Relaxed surfaces of B2S (P-3m1)

Miller indices refer to the conventional cell with roughly a = 3.1 Å, c = 7.5 Å. A slab's termination, or an adsorbate's site, needn't be the most stable one. Unless it was free, the lattice is the bulk crystal's, which may come from another functional.

A (11-20) slab (28 B and 14 S atoms), relaxed in r2SCAN:
42
Lattice="5.3072 0 0 0 7.4681 0 0 0 24.3243" pbc="T T F"
S 2.007 1.605 6.661
B 2.072 3.312 7.394
B 3.243 4.495 7.693
B 3.031 0.53 7.754
B 2.815 6.251 8.103
S 0.89 5.899 8.232
S 4.526 1.542 8.262
B 0.812 3.978 8.404
B 4.471 3.491 8.454
B 0.017 0.838 9.824
B 0.059 6.604 9.802
S 1.775 1.552 9.883
B 1.789 3.471 9.924
S 3.56 5.878 9.881
B 3.492 3.946 9.966
B 2.622 0.855 11.413
S 4.412 1.61 11.388
B 4.456 3.519 11.394
B 0.856 3.922 11.423
S 0.899 5.835 11.369
B 2.674 6.627 11.412
B 5.287 0.841 12.912
B 1.797 3.546 12.902
B 3.505 3.949 12.93
S 3.549 5.858 12.936
B 0.031 6.613 12.911
S 1.755 1.633 12.955
S 4.401 1.59 14.443
B 4.468 3.522 14.358
B 0.865 3.997 14.401
S 0.878 5.916 14.442
B 2.594 0.864 14.522
B 2.637 6.63 14.5
B 1.842 3.49 15.92
B 3.49 3.977 15.87
S 1.763 1.569 16.092
S 3.435 5.926 16.062
B 5.145 1.218 16.221
B 4.718 2.973 16.632
B 4.93 6.938 16.571
B 0.582 4.156 16.931
S 0.646 5.863 17.663

A (11-20) slab (28 B and 14 S atoms), relaxed in r2SCAN:
42
Lattice="5.3072 0 0 0 7.4681 0 0 0 22.7923" pbc="T T F"
S 1.791 1.585 6.718
S 3.516 5.883 6.718
B 0.123 0.785 6.992
B 5.184 6.683 6.992
B 1.907 3.387 7.286
B 3.401 4.081 7.286
B 2.653 0.856 8.275
S 4.428 1.645 8.294
S 0.879 5.823 8.294
B 2.654 6.612 8.275
B 4.472 3.531 8.4
B 0.835 3.937 8.4
B 5.293 0.853 9.83
B 0.015 6.616 9.83
S 1.778 1.633 9.853
B 1.797 3.546 9.914
B 3.51 3.922 9.914
S 3.53 5.835 9.853
B 2.652 0.847 11.396
S 4.431 1.636 11.396
B 4.443 3.561 11.396
B 0.864 3.907 11.396
S 0.876 5.832 11.396
B 2.655 6.622 11.396
S 1.778 1.633 12.94
B 1.797 3.546 12.878
B 3.51 3.922 12.878
S 3.53 5.835 12.94
B 5.293 0.853 12.963
B 0.015 6.616 12.963
B 4.472 3.531 14.393
B 0.835 3.937 14.393
B 2.653 0.856 14.518
S 4.428 1.645 14.498
S 0.879 5.823 14.498
B 2.654 6.612 14.518
B 1.907 3.387 15.506
B 3.401 4.081 15.506
B 0.123 0.785 15.8
B 5.184 6.683 15.8
S 1.791 1.585 16.075
S 3.516 5.883 16.075

A (0001) slab (8 B and 4 S atoms), relaxed in r2SCAN with the first 4 atoms held:
12
Lattice="3.0641 0 0 -1.532 2.6536 0 0 0 26.6248" pbc="T T F"
B 0 0 11.545
S 0 1.769 12.357
B 0 1.769 14.268
B 1.532 0.885 14.594
B 0 1.769 7.027
B 1.532 0.885 7.154
S 1.532 0.885 9.042
B 0 0 9.851
S 1.532 0.885 16.507
B 0 0 17.317
B 0 0 19.016
S 0 1.769 19.848

A (20-21) slab (64 B and 32 S atoms), relaxed in r2SCAN with the first 36 atoms held:
96
Lattice="6.1282 0 0 1.532 15.17 0 0 0 24.0539" pbc="T T F"
B 1.532 3.063 10.678
B 4.596 3.063 10.678
S 3.064 8.368 10.722
S 6.128 8.368 10.722
B 1.532 13.407 10.719
B 4.596 13.407 10.719
S 1.532 4.945 11.012
S 4.596 4.945 11.012
B 1.532 15.076 11.016
B 4.596 15.076 11.016
B 3.064 10.25 11.057
B 6.128 10.25 11.057
S 1.532 0.551 12.029
S 4.596 0.551 12.029
B 3.064 5.59 12.025
B 6.128 5.59 12.025
B 1.532 10.416 11.984
B 4.596 10.416 11.984
B 3.064 7.259 12.322
B 6.128 7.259 12.322
S 1.532 12.298 12.319
S 4.596 12.298 12.319
B 1.532 2.433 12.363
B 4.596 2.433 12.363
B 3.064 2.599 13.291
B 6.128 2.599 13.291
S 1.532 7.904 13.335
S 4.596 7.904 13.335
B 3.064 12.943 13.332
B 6.128 12.943 13.332
S 3.064 4.481 13.625
S 6.128 4.481 13.625
B 3.064 14.612 13.628
B 6.128 14.612 13.628
B 1.532 9.786 13.669
B 4.596 9.786 13.669
S 4.596 1.517 6.642
S 1.578 13.537 6.671
S 4.55 13.54 6.666
B 0.696 6.659 7.072
B 2.366 6.659 7.069
B 3.064 14.528 7.231
B 3.006 8.106 7.269
B 6.187 8.106 7.276
B 6.127 14.194 7.394
B 4.596 3.074 7.588
B 1.532 2.731 7.782
S 4.594 8.731 8.049
B 1.532 0.885 8.065
B 3.028 3.484 8.095
B 6.163 3.483 8.096
S 1.535 8.936 8.084
B 4.596 0.481 8.18
S 3.021 5.387 8.327
S 6.17 5.386 8.328
B 4.593 10.574 8.85
B 1.536 10.633 8.864
S 3.062 0.931 9.338
S 6.13 0.931 9.337
B 4.596 6.007 9.33
B 1.531 6.056 9.388
B 3.072 11.034 9.355
B 6.121 11.014 9.373
B 3.11 2.806 9.745
B 6.082 2.805 9.746
B 4.596 7.69 9.679
B 1.532 7.759 9.678
S 3.072 12.923 9.693
S 6.12 12.894 9.69
B 3.063 10.147 14.187
B 6.128 10.069 14.54
B 1.528 5.111 14.702
B 4.601 5.108 14.704
S 1.533 15.095 14.684
S 4.595 15.094 14.684
B 3.063 1.836 14.928
B 6.129 1.837 14.929
S 3.065 11.87 14.893
B 1.514 6.801 15.005
B 4.618 6.799 15.007
S 6.129 11.935 15.03
B 4.595 2.397 15.447
B 1.533 2.398 15.45
S 3.066 7.382 15.974
S 6.13 7.361 16.046
B 3.07 9.257 16.104
S 1.532 4.061 16.244
S 4.597 4.059 16.244
B 1.572 11.742 16.197
B 4.56 11.743 16.199
B 6.133 9.315 16.253
B 1.521 9.98 16.292
B 4.618 9.981 16.299
B 2.215 12.559 17.433
B 3.915 12.561 17.434
S 3.063 13.433 18.701

A (10-12) slab (20 B and 10 S atoms), relaxed in r2SCAN:
30
Lattice="3.0641 0 0 0 9.1618 0 0 0 23.4538" pbc="T T F"
S 0.024 3.826 6.749
B 0.205 0.217 7.715
S 1.633 6.698 7.71
B 1.553 3.95 7.864
B 1.699 0.743 8.039
B 0.08 7.769 8.121
B 1.564 5.24 8.938
S 1.587 2.348 8.984
B 1.264 8.627 9.175
B 2.726 8.106 10.042
B 0.036 2.397 10.146
S 3.063 5.39 10.139
S 0.014 0.642 11.051
B 0.026 3.752 11.17
B 2.898 6.904 11.271
B 1.366 6.734 12.155
B 1.558 0.724 12.256
S 1.546 3.835 12.376
B 1.568 2.079 13.281
S 1.531 8.248 13.287
B 1.194 5.532 13.384
B 2.796 5.011 14.251
S 0.055 2.129 14.442
B 0.032 8.398 14.488
B 1.612 5.869 15.305
B 0.167 3.733 15.387
B 0.021 0.527 15.562
B 1.737 4.259 15.712
S 0.101 6.94 15.716
S 1.556 0.651 16.677
